Relaxed structures from a DFT study of the aqueous oxidation of the Ge-H bond of GeH(GeH3)2-H (a cluster model of germanium) by HO2⁻; 2 further explicit waters, one-step oxidation

They can include metastable forms and fragments. Learned potentials proposed many of the starting structures.

The reactants' complex (3 Ge, 13 H and 4 O atoms, charge -1, singlet), relaxed in B3LYP-D4 in a continuum of water:
20
pbc="F F F"
Ge -1.926 0.687 -1.356
Ge -1.471 1.022 1.013
Ge 0.886 1.342 1.541
H -2.017 -0.174 1.828
O 1.096 -1.681 -0.781
O 2.314 -2.021 -0.039
O -0.804 -2.834 0.572
O 1.794 0.385 -2.199
H -1.272 1.81 -2.187
H -3.45 0.737 -1.608
H -1.402 -0.669 -1.861
H -2.25 2.273 1.484
H 1.628 2.052 0.39
H 1.593 -0.002 1.819
H 1.042 2.211 2.809
H 2.314 -1.371 0.686
H -1.244 -2.133 1.075
H -0.074 -2.359 0.047
H 1.508 -0.413 -1.637
H 1.734 1.14 -1.596

The products' complex (3 Ge, 13 H and 4 O atoms, charge -1, singlet), relaxed in B3LYP-D4 in a continuum of water:
20
pbc="F F F"
Ge -2.386 -0.536 1.292
Ge -0.118 -0.881 0.432
Ge -0.2 -1.909 -1.791
H -1.645 2.532 0.47
O 0.743 0.676 0.352
O -0.758 2.774 0.774
O 1.656 1.296 -2.019
O 2.848 0.912 1.87
H -3.173 0.438 0.384
H -2.382 0.063 2.717
H -3.181 -1.862 1.346
H 0.649 -1.835 1.395
H -0.783 -3.34 -1.736
H -1.086 -1.086 -2.754
H 1.207 -2.003 -2.429
H -0.196 1.947 0.605
H 1.302 1.031 -1.107
H 1.895 0.457 -2.44
H 3.576 0.525 1.363
H 2.032 0.799 1.276

A reactant or product on its own (5 H and 4 O atoms, charge -1, singlet), relaxed in B3LYP-D4 in a continuum of water:
9
pbc="F F F"
O 0.271 2.188 -0.329
O -1.125 -1.629 -0.94
O -0.264 -0.031 0.92
O 1.065 -0.571 1.241
H 0.069 1.312 0.149
H 0.43 1.938 -1.25
H -0.64 -1.386 -1.742
H -0.776 -0.997 -0.221
H 0.972 -0.824 2.173
